Relaxed crystal structures

BaAgF4 (I4/mcm), relaxed in r2SCAN:
{"group": "I4/mcm", "cell": {"a": 6.079, "c": 11.473}, "sites": [["Ag", "4d", 0, 0.5, 0], ["Ba", "4a", 0, 0, 0.25], ["F", "16l", 0.1766, 0.6766, 0.125]]}

K2AgF6 (C2/m), relaxed in HSE06:
{"group": "C2/m", "cell": {"a": 10.405, "b": 5.739, "c": 4.732, "beta": 90.7}, "sites": [["Ag", "2a", 0, 0, 0], ["K", "4i", 0.3263, 0, 0.7214], ["F", "4i", 0.1749, 0, 0.2236], ["F", "8j", 0.9266, 0.2402, 0.2246]]}

KAgF4 (I4/mcm), relaxed in HSE06:
{"group": "I4/mcm", "cell": {"a": 5.986, "c": 11.628}, "sites": [["Ag", "4d", 0, 0.5, 0], ["K", "4a", 0, 0, 0.25], ["F", "16l", 0.1608, 0.6608, 0.1146]]}

KAg2F7 (C2/c), relaxed in r2SCAN:
{"group": "C2/c", "cell": {"a": 11.46, "b": 7.574, "c": 7.441, "beta": 112.34}, "sites": [["K", "4e", 0, 0.3986, 0.25], ["Ag", "8f", 0.1611, 0.889, 0.3088], ["F", "4e", 0, 1.0231, 0.25], ["F", "8f", 0.3193, 0.7701, 0.3688], ["F", "8f", 0.2439, 1.057, 0.5062], ["F", "8f", 0.07, 0.7142, 0.1231]]}

CsAg2F7 (C2/c), relaxed in r2SCAN:
{"group": "C2/c", "cell": {"a": 12.132, "b": 8.229, "c": 7.808, "beta": 114.44}, "sites": [["Cs", "4e", 0, 0.3962, 0.25], ["Ag", "8f", 0.1581, 0.8918, 0.3244], ["F", "4e", 0, 0.0071, 0.25], ["F", "8f", 0.3149, 0.7957, 0.3941], ["F", "8f", 0.2276, 0.0545, 0.5112], ["F", "8f", 0.0802, 0.7271, 0.1425]]}

CsAg2F7 (C2/c), no spin, relaxed in r2SCAN:
{"group": "C2/c", "cell": {"a": 11.322, "b": 10.766, "c": 6.732, "beta": 120.15}, "sites": [["Cs", "4e", 0, 0.6918, 0.25], ["Ag", "8f", 0.1827, 0.1038, 0.3648], ["F", "4e", 0, 0.1838, 0.25], ["F", "8f", 0.3594, 0.0358, 0.4711], ["F", "8f", 0.2376, 0.2527, 0.2738], ["F", "8f", 0.1284, 0.9591, 0.464]]}

RbAg2F7 (C2/c), no spin, relaxed in r2SCAN:
{"group": "C2/c", "cell": {"a": 10.965, "b": 10.397, "c": 6.696, "beta": 120.03}, "sites": [["Rb", "4e", 0, 0.6894, 0.25], ["Ag", "8f", 0.1873, 0.1016, 0.361], ["F", "4e", 0, 0.1856, 0.25], ["F", "8f", 0.3688, 0.0306, 0.463], ["F", "8f", 0.2451, 0.2566, 0.2738], ["F", "8f", 0.1304, 0.9504, 0.4561]]}
